Relaxed structures: In0.625Ga0.375As0.6875P0.3125/In0.3125Al0.6875As on InP(001)

Each layer is strained to the substrate's lattice, and an alloy is one quasirandom cell.

A superlattice of the two layers (Al15As42Ga9In24P6), relaxed in r2SCAN:
96
Lattice="8.3226 0 0 0 8.3226 0 0 0 34.587" pbc="T T T"
Ga 0.025 4.163 0.644
Ga 0.021 8.315 0.617
Ga 4.14 4.179 0.68
In 4.151 8.3 0.731
As 6.26 4.147 1.983
As 2.066 4.168 2.033
As 6.39 0.008 2.095
As 1.94 8.314 2.122
In 2.027 2.107 3.641
In 6.304 2.119 3.643
In 1.993 6.213 3.638
In 6.341 6.197 3.602
As 4.173 6.253 5.041
As 4.161 2.06 5.141
P 0 6.14 5.194
As 0.009 2.184 5.305
In 4.121 4.203 6.626
Ga 0.046 4.266 6.631
In 8.322 8.228 6.666
In 4.164 8.268 6.675
P 1.973 4.282 8.03
As 6.348 4.274 8.03
P 2.081 8.203 8.138
P 6.241 8.199 8.142
In 2.027 2.111 9.414
In 6.286 2.066 9.448
Ga 2.084 6.211 9.453
Ga 6.229 6.246 9.495
P 4.15 6.143 10.733
As 4.15 2.188 10.903
As 0.004 6.256 10.872
As 0.004 2.062 11.047
Ga 4.163 4.261 12.201
In 4.151 8.237 12.218
Ga 8.316 4.204 12.275
Ga 0.005 8.278 12.338
As 2.095 4.206 13.574
As 6.223 4.215 13.594
As 2.019 8.298 13.722
As 6.298 8.29 13.72
In 2.103 2.139 15.178
In 6.217 2.132 15.185
In 2.048 6.199 15.247
In 6.27 6.206 15.287
As 0.004 2.108 16.716
P 0.019 6.221 16.741
As 4.154 2.195 16.808
As 4.136 6.136 16.809
In 0.033 8.286 18.206
In 4.13 8.321 18.247
In 0.027 4.205 18.26
Al 4.134 4.175 18.269
As 6.146 4.257 19.672
As 6.255 8.233 19.736
As 2.174 4.16 19.785
As 2.07 0.005 19.854
Al 6.228 6.231 21.118
Al 2.088 2.095 21.172
In 6.238 2.098 21.152
Al 2.096 6.231 21.161
As 4.183 6.244 22.507
As 8.302 6.229 22.487
As 0.094 2.088 22.615
As 4.069 2.08 22.622
Al 4.167 4.192 23.894
Al 8.316 4.192 23.898
Al 4.166 8.292 23.897
Al 8.316 8.287 23.901
As 2.083 4.271 25.197
As 2.093 8.214 25.216
As 6.226 0 25.283
As 6.239 4.159 25.265
In 2.104 2.091 26.649
Al 2.098 6.231 26.643
Al 6.223 6.23 26.639
Al 6.222 2.091 26.653
As 0.008 6.251 27.926
As 8.223 2.065 28.048
As 4.151 6.146 28.02
As 4.264 2.174 28.143
In 0.005 4.198 29.528
Al 4.163 4.2 29.543
In 0.005 8.278 29.57
In 4.16 8.282 29.555
As 2.169 4.167 31.022
As 6.155 4.287 30.972
As 6.238 8.204 31.112
As 2.09 8.32 31.158
Al 2.094 2.118 32.435
In 6.233 2.123 32.443
Al 2.091 6.206 32.445
Al 6.239 6.201 32.485
As 0.014 6.217 33.823
As 4.155 6.152 33.809
As 0.101 2.097 33.874
As 4.061 2.166 33.883
